Relaxed structures from a DFT study of these cases:
- tricarbonyl(trimethylenemethane)ruthenium adsorbed on a full inhibitor layer of bis(dimethylamino)dimethylsilane (bound by SiMe2(NMe2)2 → SiC4H12N* + C2H6N*; 1.3 per nm²) on bare C54-TiSi2(001)
- the reaction [C2H6N]* + Ru(tmm)(CO)3 → [C2H6N]Ru(tmm)(CO)2* + CO (Ru(tmm)(CO)3 = tricarbonyl(trimethylenemethane)ruthenium) at a full inhibitor layer of bis(dimethylamino)dimethylsilane (bound by SiMe2(NMe2)2 → SiC4H12N* + C2H6N*; 1.3 per nm²) on bare C54-TiSi2(001)
- tricarbonyl(trimethylenemethane)ruthenium adsorbed on a full inhibitor layer of bis(dimethylamino)dimethylsilane (bound by SiMe2(NMe2)2 → SiC4H12N* + C2H6N*; 1.3 per nm²), less one molecule per cell, on bare C54-TiSi2(001)
- the reaction Ru(tmm)(CO)3 → Ru(CO)3* + tmm* (Ru(tmm)(CO)3 = tricarbonyl(trimethylenemethane)ruthenium) at a full inhibitor layer of bis(dimethylamino)dimethylsilane (bound by SiMe2(NMe2)2 → SiC4H12N* + C2H6N*; 1.3 per nm²), less one molecule per cell, on bare C54-TiSi2(001)

They can include metastable forms and reference structures, such as a clean host or a free molecule. Learned potentials proposed many of the starting structures, and made any amorphous part.

A slab (C6H18N2Si65Ti32), relaxed in r2SCAN+rVV10 with the first 48 atoms held:
123
Lattice="12.5473 0 0 -1.763 12.492 0 0 0 25" pbc="T T F"
Si 4.962 0.254 6
Ti 2.242 0.781 6
Si 12.07 1.307 6
Si 9.447 1.816 6
Ti 6.727 2.342 6
Si 4.008 2.869 6
Si 1.384 3.377 6
Ti 11.212 3.904 6
Si 8.493 4.43 6
Si 5.869 4.939 6
Ti 3.15 5.465 6
Si 0.43 5.992 6
Si 10.354 6.5 6
Ti 7.634 7.027 6
Si 4.915 7.553 6
Si 2.292 8.062 6
Ti -0.428 8.588 6
Si 9.4 9.115 6
Si 6.776 9.623 6
Ti 4.057 10.15 6
Si 1.338 10.676 6
Si -1.286 11.184 6
Ti 8.542 11.711 6
Si 5.822 12.238 6
Ti 0 0 8.127
Si 9.828 0.527 8.127
Si 7.204 1.035 8.127
Ti 4.485 1.562 8.127
Si 1.765 2.088 8.127
Si 11.689 2.596 8.127
Ti 8.97 3.123 8.127
Si 6.25 3.65 8.127
Si 3.627 4.158 8.127
Ti 0.907 4.684 8.127
Si 10.735 5.211 8.127
Si 8.112 5.719 8.127
Ti 5.392 6.246 8.127
Si 2.673 6.773 8.127
Si 0.049 7.281 8.127
Ti 9.877 7.808 8.127
Si 7.158 8.334 8.127
Si 4.534 8.842 8.127
Ti 1.815 9.369 8.127
Si -0.905 9.896 8.127
Si 9.019 10.404 8.127
Ti 6.299 10.931 8.127
Si 3.58 11.457 8.127
Si 0.956 11.965 8.127
Si 3.552 0.529 10.249
Si 9.877 4.179 10.248
Ti 11.651 6.265 10.234
Ti 4.519 12.479 10.241
Si 0.926 1.07 10.312
Si 8.047 2.067 10.257
Si 5.407 2.585 10.323
Ti 2.691 3.13 10.311
Si -0.023 3.68 10.327
Ti 7.187 4.682 10.336
Si 4.483 5.168 10.296
Si 1.843 5.722 10.266
Si 8.925 6.823 10.289
Si 6.3 7.313 10.261
Ti 3.608 7.807 10.292
Si 0.884 8.328 10.26
Si 10.823 8.807 10.282
Ti 8.094 9.372 10.254
Si 5.361 9.923 10.296
Si 2.746 10.405 10.26
Ti 0.011 10.938 10.295
Si 9.862 11.44 10.274
Si 7.252 11.918 10.298
Ti 10.763 1.549 10.365
Si 3.226 1.669 12.34
Si 10.258 3.059 12.34
Ti 8.493 0.731 12.387
Si 5.822 1.199 12.4
Si 7.69 3.188 12.373
Si 2.11 4.541 12.375
Si -0.479 5.096 12.433
Ti 9.369 5.497 12.38
Si 6.661 6.176 12.368
Si 4.097 6.395 12.365
Ti 1.394 7.049 12.402
Si 11.212 7.473 12.438
Ti 5.795 8.614 12.414
Si 3.119 9.234 12.377
Si 0.569 9.536 12.362
Ti 10.427 10.13 12.383
Si 4.946 11.231 12.428
Ti 2.242 11.705 12.386
Si -0.527 12.327 12.393
Si 8.551 8.179 12.466
Si 7.711 10.569 12.49
Si 11.19 0.138 12.558
Ti 0.413 2.408 12.567
Ti 4.941 3.861 12.648
N 4.931 3.835 14.61
Si 11.455 0.901 14.781
N 0.199 2.221 14.82
H 5.833 1.94 14.885
H 4.007 5.716 14.906
H 1.82 0.861 15.046
H 11.382 3.83 15.089
H 9.46 2.415 15.194
H 2.243 2.565 15.247
H 0.53 4.231 15.374
H -1.357 11.472 15.413
C 1.478 1.81 15.451
C 5.46 2.784 15.462
C -0.232 3.459 15.508
C 4.445 4.896 15.474
H 9.164 0.729 15.624
C 9.909 1.533 15.653
H 9.495 11.193 15.823
C 10.291 11.944 15.815
H 4.685 2.41 16.15
H 6.286 3.163 16.083
H 5.261 5.305 16.089
H 3.678 4.516 16.168
H 1.357 1.714 16.537
H -0.365 3.278 16.581
H 10.098 1.752 16.709
H 10.487 12.233 16.851

A slab (C13H24N2O3RuSi65Ti32), relaxed in r2SCAN+rVV10 with the first 48 atoms held:
140
Lattice="12.5473 0 0 -1.763 12.492 0 0 0 25" pbc="T T F"
Si 4.962 0.254 6
Ti 2.242 0.781 6
Si 12.07 1.307 6
Si 9.447 1.816 6
Ti 6.727 2.342 6
Si 4.008 2.869 6
Si 1.384 3.377 6
Ti 11.212 3.904 6
Si 8.493 4.43 6
Si 5.869 4.939 6
Ti 3.15 5.465 6
Si 0.43 5.992 6
Si 10.354 6.5 6
Ti 7.634 7.027 6
Si 4.915 7.553 6
Si 2.292 8.062 6
Ti -0.428 8.588 6
Si 9.4 9.115 6
Si 6.776 9.623 6
Ti 4.057 10.15 6
Si 1.338 10.676 6
Si -1.286 11.184 6
Ti 8.542 11.711 6
Si 5.822 12.238 6
Ti 0 0 8.127
Si 9.828 0.527 8.127
Si 7.204 1.035 8.127
Ti 4.485 1.562 8.127
Si 1.765 2.088 8.127
Si 11.689 2.596 8.127
Ti 8.97 3.123 8.127
Si 6.25 3.65 8.127
Si 3.627 4.158 8.127
Ti 0.907 4.684 8.127
Si 10.735 5.211 8.127
Si 8.112 5.719 8.127
Ti 5.392 6.246 8.127
Si 2.673 6.773 8.127
Si 0.049 7.281 8.127
Ti 9.877 7.808 8.127
Si 7.158 8.334 8.127
Si 4.534 8.842 8.127
Ti 1.815 9.369 8.127
Si -0.905 9.896 8.127
Si 9.019 10.404 8.127
Ti 6.299 10.931 8.127
Si 3.58 11.457 8.127
Si 0.956 11.965 8.127
Si 3.588 0.484 10.25
Si 8.05 2.088 10.244
Si 9.891 4.144 10.242
Si 8.946 6.782 10.242
Ti 3.595 7.773 10.241
Si 10.783 8.853 10.249
Ti -0.007 10.954 10.215
Si 0.944 1.026 10.323
Ti 10.78 1.554 10.327
Si 5.384 2.608 10.287
Ti 2.687 3.121 10.32
Si 0.006 3.62 10.269
Ti 7.187 4.691 10.318
Si 4.481 5.165 10.264
Si 1.798 5.762 10.268
Ti 11.641 6.256 10.278
Si 6.282 7.313 10.268
Si 0.859 8.359 10.309
Si 5.333 9.895 10.294
Si 2.743 10.448 10.258
Si 9.85 11.488 10.275
Si 7.282 11.966 10.275
Ti 8.09 9.382 10.36
Ti 4.558 12.464 10.368
Si 5.733 1.399 12.343
Si 3.17 1.601 12.321
Si 10.244 2.979 12.339
Si 2.188 4.611 12.341
Si -0.41 4.841 12.323
Si 4.144 6.395 12.277
Si 8.682 7.918 12.343
Si 2.901 9.049 12.264
Ti 8.527 0.784 12.351
Si 7.679 3.247 12.354
Ti 9.427 5.456 12.352
Si 6.695 6.187 12.385
Si 11.232 7.695 12.358
Ti 5.726 8.624 12.407
Si 0.413 9.782 12.389
Ti 10.344 10.176 12.358
Ti 2.272 11.634 12.448
Si -0.47 12.184 12.404
Ti 0.491 2.395 12.543
Si 7.596 10.711 12.534
Si 11.253 0.298 12.594
Ti 4.907 3.901 12.628
Ti 1.324 7.076 12.551
Si 5.186 11.33 12.861
C 2.486 8.342 14.078
Ru 3.837 9.814 14.249
H 8.517 0.824 14.316
C 6.099 12.397 14.444
C 7.786 10.413 14.459
N 4.894 3.908 14.583
O 1.769 7.454 14.556
H 7.519 9.389 14.749
Si 11.73 1.201 14.845
N 0.586 2.403 14.772
H 8.834 10.525 14.771
H 5.585 1.937 14.896
H 4.06 5.839 14.856
H 2.086 0.901 15.007
H 7.056 0.295 15.068
H 2.675 2.573 15.052
H 11.927 4.135 15.075
H 1.123 4.402 15.195
C 6.909 11.389 15.22
H 9.878 2.874 15.327
C 3.031 11.183 15.281
C 1.859 1.907 15.35
C 5.436 2.867 15.442
C 0.314 3.704 15.427
C 4.496 5.023 15.431
C 4.984 8.876 15.431
H -1.309 11.583 15.423
C 10.373 2.047 15.836
H 6.401 3.174 15.873
O 2.528 12.039 15.886
C 10.547 12.267 15.92
H 5.355 5.424 15.986
H 9.623 1.298 16.096
H 3.751 4.696 16.172
O 5.627 8.254 16.167
H 4.757 2.656 16.28
H 9.669 11.71 16.253
H 1.8 1.896 16.444
H 0.262 3.579 16.514
C 6.826 11.344 16.553
H 0.258 0.161 16.815
H 10.792 2.419 16.776
H 7.379 10.61 17.127
H 6.167 12.008 17.102
